Relaxed surfaces of ZnAl2Ru3Ti6 (I4/mmm)

Miller indices refer to the conventional cell with roughly a = 4.4 Å, c = 18.7 Å. A slab's termination, or an adsorbate's site, needn't be the most stable one. Unless it was free, the lattice is the bulk crystal's, which may come from another functional.

A (116) slab (10 Al, 15 Ru, 30 Ti and 5 Zn atoms), relaxed in r2SCAN:
60
Lattice="6.2016 0 0 0 13.2307 0 0 0 23.583" pbc="T T F"
Al 0 4.427 7.244
Ti 1.644 2.216 7.307
Ti 4.558 2.216 7.307
Ti 1.65 6.657 7.32
Ti 4.552 6.657 7.32
Al 0 8.87 7.256
Ti 1.669 11.069 7.348
Ti 4.533 11.069 7.348
Zn 0 0.026 7.352
Ru 3.101 0.073 7.667
Ru 3.101 4.428 7.694
Ru 3.101 8.817 7.683
Ti 1.535 0.008 9.556
Ti 4.667 0.008 9.556
Al 3.101 2.237 9.555
Ru 0 2.259 9.592
Ti 1.52 4.453 9.572
Ti 4.681 4.453 9.572
Ru 0 6.637 9.555
Al 3.101 6.665 9.578
Ti 1.517 8.878 9.59
Ti 4.685 8.878 9.59
Zn 3.101 11.046 9.59
Ru 0 11.064 9.56
Al 0 0.035 11.78
Ru 3.101 0.058 11.794
Ti 1.558 2.255 11.791
Ti 4.644 2.255 11.791
Al 0 4.475 11.803
Ru 3.101 4.452 11.789
Ti 1.551 6.705 11.814
Ti 4.65 6.705 11.814
Zn 0 8.87 11.791
Ru 3.101 8.87 11.791
Ti 1.551 11.035 11.769
Ti 4.65 11.035 11.769
Ti 1.52 0.057 14.011
Ti 4.681 0.057 14.011
Ru 0 2.251 13.991
Al 3.101 2.273 14.028
Ti 1.535 4.502 14.027
Ti 4.667 4.502 14.027
Ru 0 6.676 14.023
Zn 3.101 6.695 13.993
Ti 1.517 8.862 13.993
Ti 4.685 8.862 13.993
Ru 0 11.103 14.028
Al 3.101 11.076 14.005
Ru 3.101 0.082 15.889
Ru 3.101 4.437 15.916
Ru 3.101 8.923 15.9
Zn 0 4.484 16.231
Ti 1.669 6.672 16.235
Ti 4.533 6.672 16.235
Al 0 0.083 16.339
Ti 1.644 2.294 16.276
Ti 4.558 2.294 16.276
Al 0 8.87 16.327
Ti 1.65 11.083 16.263
Ti 4.552 11.083 16.263

A (100) slab (10 Al, 15 Ru, 30 Ti and 5 Zn atoms), relaxed in r2SCAN:
60
Lattice="4.3852 0 0 0 18.8165 0 0 0 23.4704" pbc="T T F"
Al 0 6.275 7.23
Al 0 12.542 7.23
Zn 0 0 7.305
Ti 2.193 1.655 7.272
Ti 2.193 4.567 7.273
Ti 2.193 7.964 7.31
Ti 2.193 10.852 7.31
Ti 2.193 14.249 7.273
Ti 2.193 17.162 7.272
Ru 0 9.408 7.609
Ru 0 3.136 7.662
Ru 0 15.681 7.662
Ru 2.193 0 9.467
Ti 0 1.508 9.532
Al 2.193 3.114 9.527
Ti 0 4.731 9.526
Ru 2.193 6.253 9.537
Ti 0 7.851 9.519
Ti 0 10.966 9.519
Ru 2.193 12.563 9.537
Ti 0 14.086 9.526
Al 2.193 15.702 9.527
Ti 0 17.309 9.532
Zn 2.193 9.408 9.552
Zn 0 0 11.735
Ti 2.193 1.531 11.735
Ru 0 3.165 11.735
Ti 2.193 4.698 11.735
Al 0 6.288 11.735
Ti 2.193 7.872 11.735
Ru 0 9.408 11.735
Ti 2.193 10.945 11.735
Al 0 12.529 11.735
Ti 2.193 14.118 11.735
Ru 0 15.651 11.735
Ti 2.193 17.286 11.735
Ti 0 1.508 13.938
Al 2.193 3.114 13.943
Ti 0 4.731 13.945
Ru 2.193 6.253 13.934
Zn 2.193 9.408 13.918
Ru 2.193 12.563 13.934
Ti 0 14.086 13.945
Al 2.193 15.702 13.943
Ti 0 17.309 13.938
Ru 2.193 0 14.004
Ti 0 7.851 13.951
Ti 0 10.966 13.951
Ru 0 3.136 15.808
Ru 0 15.681 15.808
Ru 0 9.408 15.862
Zn 0 0 16.166
Ti 2.193 1.655 16.199
Ti 2.193 4.567 16.197
Al 0 6.275 16.241
Ti 2.193 7.964 16.16
Ti 2.193 10.852 16.16
Al 0 12.542 16.241
Ti 2.193 14.249 16.197
Ti 2.193 17.162 16.199

A (101) slab (12 Al, 18 Ru, 36 Ti and 6 Zn atoms), relaxed in r2SCAN with the first 26 atoms held:
72
Lattice="8.7704 0 0 -2.1926 9.6604 0 0 0 27.5123" pbc="T T F"
Zn 2.193 8.665 11.621
Zn 6.578 8.665 11.621
Ti 2.193 0.488 11.966
Ti 6.578 0.488 11.966
Ru 0 2.083 12.338
Ru 4.385 2.083 12.338
Ti 2.193 3.586 12.688
Ti 6.578 3.586 12.688
Al 0 5.132 13.049
Al 4.385 5.132 13.049
Ti 2.193 6.684 13.41
Ti 6.578 6.684 13.41
Ru 0 8.167 13.756
Ru 4.385 8.167 13.756
Ti 2.193 9.651 14.102
Ti 6.578 9.651 14.102
Al 2.193 1.543 14.464
Al 6.578 1.543 14.464
Ti 0 3.088 14.824
Ti 4.385 3.088 14.824
Ru 2.193 4.592 15.174
Ru 6.578 4.592 15.174
Ti 0 6.186 15.546
Ti 4.385 6.186 15.546
Zn 2.193 7.67 15.892
Zn 6.578 7.67 15.892
Zn 0.001 0.186 7.434
Ti 2.325 1.557 7.743
Ti 6.449 1.565 7.743
Ti 2.176 4.446 8.295
Ti 6.593 4.452 8.31
Ru 0.001 2.926 8.379
Ru 4.385 3.02 8.378
Al 0.021 6.127 8.626
Al 4.365 6.086 8.637
Ti 6.572 7.662 9.124
Ti 2.2 7.762 9.076
Ru -0.014 9.206 9.587
Ru 4.4 9.207 9.589
Ti 4.386 0.919 9.737
Ti 0 0.987 9.847
Al 2.208 2.54 10.196
Al 6.562 2.547 10.2
Ti 0.005 4.109 10.534
Ti 4.38 4.109 10.56
Ru 2.187 5.598 10.872
Ru 6.583 5.575 10.903
Ti 0.002 7.166 11.22
Ti 4.383 7.17 11.221
Ti -0.002 9.169 16.293
Ti 4.387 9.165 16.291
Ru 0.006 1.076 16.64
Ru 4.38 1.099 16.609
Ti 2.187 2.566 16.978
Ti 6.583 2.565 16.952
Al -0.015 4.134 17.316
Al 4.401 4.128 17.313
Ti 2.193 5.687 17.666
Ti 6.577 5.755 17.775
Ru 0.014 7.129 17.926
Ru 4.371 7.128 17.923
Ti 6.571 8.573 18.436
Ti 2.198 8.673 18.389
Al 2.172 0.547 18.887
Al 6.598 0.589 18.876
Ru 2.192 3.748 19.134
Ru 6.578 3.655 19.134
Ti 0.017 2.229 19.217
Ti 4.37 2.222 19.202
Ti -0.132 5.117 19.769
Ti 4.514 5.109 19.77
Zn 2.192 6.488 20.078

A (103) slab (12 Al, 18 Ru, 36 Ti and 6 Zn atoms), relaxed in r2SCAN with the first 24 atoms held:
72
Lattice="8.7704 0 0 -2.1926 11.4797 0 0 0 24.6199" pbc="T T F"
Ti 0 10.215 10.944
Ti 4.385 10.215 10.944
Ti 0 2.599 10.97
Ti 4.385 2.599 10.97
Ti 2.193 6.462 10.995
Ti 6.578 6.462 10.995
Ru 0 0.078 11.882
Ru 4.385 0.078 11.882
Ru 2.193 3.864 11.854
Ru 6.578 3.864 11.854
Ru 0 7.711 11.868
Ru 4.385 7.711 11.868
Ti 2.193 8.959 12.741
Ti 6.578 8.959 12.741
Ti 2.193 1.343 12.767
Ti 6.578 1.343 12.767
Ti 0 5.206 12.792
Ti 4.385 5.206 12.792
Al 0 2.643 13.676
Al 4.385 2.643 13.676
Zn 2.193 6.454 13.665
Zn 6.578 6.454 13.665
Al 0 10.265 13.654
Al 4.385 10.265 13.654
Ti 2.191 1.329 7.416
Ti 6.576 1.332 7.418
Ti 0.002 5.206 7.421
Ti 4.38 5.204 7.424
Ti 2.195 8.915 7.438
Ti 6.573 8.914 7.44
Ru 2.192 6.401 8.449
Ru 6.577 6.403 8.446
Ru 0.002 10.27 8.428
Ru 4.385 10.267 8.432
Ru 0.001 2.57 8.456
Ru 4.384 2.57 8.459
Ti 0.001 0.016 8.949
Ti 4.384 0.014 8.948
Ti 2.19 3.861 8.937
Ti 6.578 3.866 8.93
Ti 0 7.716 8.962
Ti 4.387 7.715 8.977
Al 2.193 1.306 10.03
Al 6.577 1.31 10.03
Al -0.001 5.154 10.044
Al 4.386 5.151 10.046
Zn 2.191 8.97 10.028
Zn 6.583 8.974 10.027
Ti 4.386 0.06 14.619
Ti 2.222 3.936 14.643
Ti 6.58 3.931 14.603
Ti -0.002 7.712 14.596
Ti 8.732 0.115 14.66
Ti 4.37 7.7 14.759
Ru 6.585 1.323 15.23
Ru 2.194 1.414 15.232
Ru 4.426 5.094 15.331
Ru -0.019 5.157 15.254
Ru 6.546 8.993 15.265
Ru 2.158 9.027 15.352
Al 2.3 6.431 16.222
Ti 4.442 10.347 16.335
Al -0.451 10.47 16.345
Ti 4.509 2.321 16.433
Ti 6.656 6.628 16.366
Ti 0.06 2.628 16.453
Zn 6.508 4.025 17.204
Ti 0.456 8.08 17.207
Ti 2.359 3.911 17.364
Al 1.871 10.926 17.35
Zn 2.315 1.347 17.835
Al 0.01 5.32 17.801

A (105) slab (16 Al, 24 Ru, 48 Ti and 8 Zn atoms), relaxed in r2SCAN:
96
Lattice="8.7704 0 0 -2.1926 14.4466 0 0 0 26.1234" pbc="T T F"
Zn 0.004 1.214 7.408
Ti 6.53 11.891 7.735
Ti 2.213 11.845 7.792
Al 1.578 3.277 7.879
Al 7.175 3.259 7.877
Ru 6.613 9.25 8.246
Ti 2.181 5.983 8.305
Ti 6.575 5.976 8.273
Ru 2.154 9.221 8.266
Ti 2.483 0.741 8.435
Ti 6.309 0.701 8.426
Al -0.019 7.517 8.673
Ti 4.382 4.302 9.046
Ti 4.389 10.107 9.046
Ti -0.011 10.211 9.048
Ru 0.022 12.723 9.024
Al 4.389 7.265 9.099
Ru 4.362 12.679 9.053
Ti -0.012 4.822 9.469
Ti 6.578 13.889 9.725
Ru 4.392 1.864 9.852
Ru -0.003 2.083 9.904
Ti 2.195 13.728 9.98
Zn 2.221 11.088 10.335
Zn 6.545 11.223 10.281
Ti 2.151 8.429 10.433
Ti 6.608 8.484 10.428
Ti 2.203 3.108 10.648
Ti 6.572 3.112 10.642
Ru 2.232 5.752 10.74
Ru 6.544 5.772 10.714
Al 2.154 0.403 11.104
Al 6.62 0.4 11.098
Ti -0.005 12.115 11.487
Ti 4.384 12.109 11.559
Ru 4.381 9.471 11.734
Ti -0.003 6.852 11.792
Ru 0.002 9.496 11.774
Al 4.39 4.139 11.864
Ti 4.389 6.851 11.861
Al 0.005 4.07 12.023
Ti 0.005 1.402 12.347
Ti 4.382 1.387 12.36
Ru 2.201 13.147 12.706
Ru 6.568 13.182 12.668
Ti 2.196 10.448 12.919
Ti 6.565 10.485 12.887
Zn 2.171 7.768 13.069
Zn 6.6 7.814 13.055
Ti 2.205 5.097 13.236
Ti 6.574 5.134 13.205
Ru 6.57 2.435 13.417
Ru 2.202 2.4 13.456
Ti -0.005 14.18 13.776
Ti 4.389 14.195 13.764
Al -0.005 11.512 14.1
Ru -0.002 6.086 14.349
Ti 0.003 8.73 14.332
Ti 4.381 8.731 14.263
Al 4.38 11.443 14.26
Ru 4.389 6.111 14.39
Ti 0.005 3.467 14.637
Ti 4.387 3.473 14.564
Al 0.039 0.733 15.019
Al 4.343 0.736 15.025
Ru 2.226 9.81 15.409
Ru 6.539 9.83 15.384
Ti 2.199 12.47 15.481
Ti 6.568 12.474 15.476
Ti 2.162 7.098 15.695
Ti 6.619 7.153 15.691
Zn 2.225 4.359 15.842
Zn 6.549 4.494 15.788
Ti 6.576 1.854 16.143
Ru 0.003 13.499 16.219
Ru 4.378 13.718 16.272
Ti 2.192 1.693 16.398
Ti 0.012 10.76 16.655
Al 4.382 8.317 17.025
Ru -0.022 2.859 17.099
Ru 4.409 2.903 17.07
Ti 0.011 5.371 17.075
Ti 4.381 5.475 17.078
Ti 4.389 11.28 17.077
Al 0.019 8.065 17.45
Ti 4.654 0.435 17.697
Ti 8.48 0.395 17.688
Ti 6.59 9.599 17.818
Ru 2.158 6.332 17.878
Ru 6.616 6.361 17.857
Ti 2.195 9.606 17.851
Al -1.578 12.305 18.245
Al 1.596 12.323 18.246
Ti 6.557 3.737 18.332
Ti 2.241 3.691 18.388
Zn -0.004 14.368 18.716

A (114) slab (16 Al, 24 Ru, 48 Ti and 8 Zn atoms), relaxed in r2SCAN:
96
Lattice="6.2016 0 0 0 22.5367 0 0 0 25.0558" pbc="T T F"
Al 3.101 2.459 7.558
Ti 1.61 4.688 7.572
Ti 4.592 4.688 7.572
Al 0 13.96 7.754
Ru 0 2.722 8.126
Ru 3.101 13.73 8.104
Ti 1.454 0.413 8.181
Ti 4.748 0.413 8.181
Ti 1.599 11.771 8.154
Ti 4.602 11.771 8.154
Zn 0 9.617 8.588
Zn 3.101 20.853 8.671
Ti 1.622 7.485 8.921
Ti 4.579 7.485 8.921
Ru 3.101 9.702 8.884
Ru 0 20.954 8.945
Ti 1.44 18.718 9.04
Ti 4.761 18.718 9.04
Al 3.101 16.574 9.145
Ru 3.101 5.297 9.528
Al 0 5.343 9.586
Ru 0 16.604 9.659
Ti 1.557 14.405 9.894
Ti 4.645 14.405 9.894
Ti 1.593 3.078 9.971
Ti 4.609 3.078 9.971
Al 3.101 12.202 10.332
Al 0 0.901 10.385
Ru 3.101 0.919 10.433
Ru 0 12.184 10.368
Ti 1.562 9.99 10.746
Ti 4.639 9.99 10.746
Ti 1.564 21.256 10.825
Ti 4.637 21.256 10.825
Zn 3.101 7.811 11.11
Ru 0 7.844 11.19
Ru 3.101 19.119 11.245
Zn 0 19.136 11.286
Ti 1.583 17.008 11.584
Ti 4.619 17.008 11.584
Ti 1.54 5.74 11.743
Ti 4.661 5.74 11.743
Ru 0 3.513 12.126
Al 0 14.835 12.059
Ru 3.101 14.758 12.088
Al 3.101 3.554 12.169
Ti 1.55 12.638 12.496
Ti 4.652 12.638 12.496
Ti 1.551 1.366 12.56
Ti 4.651 1.366 12.56
Al 0 10.45 12.887
Ru 3.101 10.491 12.929
Al 3.101 21.706 12.997
Ru 0 21.783 12.967
Ti 1.56 8.264 13.312
Ti 4.641 8.264 13.312
Ti 1.518 19.532 13.472
Ti 4.684 19.532 13.472
Ru 0 17.421 13.811
Zn 3.101 17.405 13.77
Zn 0 6.193 13.946
Ru 3.101 6.16 13.866
Ti 1.537 15.285 14.231
Ti 4.665 15.285 14.231
Ti 1.538 4.014 14.309
Ti 4.663 4.014 14.309
Ru 0 13.085 14.623
Al 0 1.802 14.724
Ru 3.101 1.82 14.688
Al 3.101 13.103 14.671
Ti 1.508 10.926 15.084
Ti 4.693 10.926 15.084
Ti 1.544 22.135 15.162
Ti 4.657 22.135 15.162
Ru 3.101 19.937 15.397
Ru 0 8.707 15.528
Al 3.101 8.661 15.47
Al 0 19.966 15.91
Ti 1.661 17.823 16.016
Ti 4.541 17.823 16.016
Ti 1.478 6.519 16.135
Ti 4.723 6.519 16.135
Ru 3.101 15.586 16.11
Ru 0 4.302 16.171
Zn 0 15.688 16.385
Zn 3.101 4.387 16.468
Ti 1.501 2.233 16.902
Ti 4.7 2.233 16.902
Ru 3.101 11.282 16.93
Ti 1.647 13.591 16.875
Ti 4.555 13.591 16.875
Ru 0 0.274 16.952
Al 3.101 0.044 17.302
Ti 1.491 9.316 17.483
Ti 4.71 9.316 17.483
Al 0 11.545 17.498

A (316) slab (18 Al, 27 Ru, 54 Ti and 9 Zn atoms), relaxed in r2SCAN:
108
Lattice="11.6872 0 0 -5.1056 12.2059 0 0 0 24.8824" pbc="T T F"
Zn 2.531 3.421 7.304
Ti 6.793 0.299 7.38
Ti 4.988 4.458 7.397
Al 0.838 7.583 7.379
Ti 3.376 8.45 7.422
Al -0.856 11.587 7.38
Al 7.985 8.025 7.508
Ti 0.103 2.38 7.623
Ti -1.544 6.479 7.596
Ti -3.324 10.655 7.655
Ru 7.315 5.412 7.792
Ru 5.714 9.402 7.76
Ru 9.021 1.279 7.857
Al 9.847 3.999 8.394
Zn 6.364 12.13 8.355
Ti 0.834 5.074 8.544
Ti -1.069 9.115 8.524
Ti 2.477 1.077 8.564
Ti 7.341 2.982 8.591
Ti 5.668 7.093 8.644
Ti 3.952 11.069 8.639
Ru 3.333 6.112 8.73
Ru 1.551 10.178 8.703
Ru 5.017 2.019 8.771
Ti 3.321 3.749 9.849
Ti 8.303 5.857 9.832
Ti 6.649 9.731 9.837
Ti 10.017 1.685 9.934
Al 5.83 4.742 9.937
Ru -0.772 6.777 9.941
Ti 1.704 7.795 9.929
Ti -0.03 11.873 9.928
Al 7.545 0.669 9.953
Ru 0.845 2.706 9.958
Zn 4.149 8.805 10.012
Ru -2.477 10.912 9.981
Ti 0.765 0.288 11.031
Ti -2.637 8.433 10.951
Al 3.291 1.343 11.121
Ti -0.895 4.375 11.107
Zn 1.596 5.387 11.091
Al -0.118 9.439 11.083
Ti 5.853 2.363 11.218
Ru 8.287 3.406 11.203
Ti 4.13 6.43 11.238
Ti 2.465 10.484 11.245
Ru 4.926 11.48 11.218
Ru 6.605 7.42 11.313
Ru 5.886 0.004 12.444
Zn -0.823 2.019 12.441
Ti 1.617 3.047 12.387
Ru 4.156 4.035 12.438
Al -2.54 6.131 12.439
Ti -0.018 7.08 12.393
Ru 2.468 8.122 12.441
Al -4.211 10.113 12.443
Ti -1.745 11.169 12.414
Ti 8.425 0.991 12.495
Ti 6.681 5.075 12.468
Ti 4.954 9.164 12.489
Ti 2.471 5.76 13.638
Ru -1.669 8.824 13.569
Ti 0.806 9.814 13.645
Ru 1.755 0.632 13.679
Ti 4.188 1.675 13.664
Ru 0.01 4.764 13.665
Al 6.751 2.695 13.761
Al 5.054 6.805 13.799
Zn 3.34 10.857 13.792
Ti 5.831 11.869 13.775
Ti 9.277 3.75 13.851
Ti 7.573 7.811 13.932
Ru 9.196 1.332 14.925
Ti 0.025 2.353 14.949
Al 2.497 3.369 14.929
Ru 7.413 5.332 14.901
Zn 0.787 7.439 14.87
Ru 5.708 9.467 14.941
Al -0.894 11.502 14.945
Ti 6.721 0.289 15.034
Ti 4.966 4.371 14.955
Ti -1.713 6.513 15.045
Ti 3.232 8.449 14.954
Ti -3.367 10.387 15.05
Ru 5.024 2.02 16.111
Ti 0.984 5.175 16.244
Ru 3.385 6.066 16.179
Ti -0.732 9.151 16.238
Ru 1.603 10.132 16.153
Ti 2.701 1.056 16.291
Ti 7.565 2.961 16.319
Ti 4.103 11.17 16.338
Ti 6.005 7.129 16.358
Al 0.195 0.039 16.489
Zn -1.428 4.114 16.528
Ru 1.021 2.759 17.025
Ru -0.778 6.842 17.122
Ru -2.379 10.832 17.09
Ti 8.26 5.589 17.227
Ti 9.939 1.658 17.259
Ti 6.48 9.765 17.286
Al -3.049 8.219 17.375
Ti 3.249 3.739 17.503
Al 5.792 4.657 17.503
Ti 1.56 7.794 17.46
Al 4.098 8.661 17.504
Ti -0.052 11.786 17.486
Zn 7.511 0.618 17.579
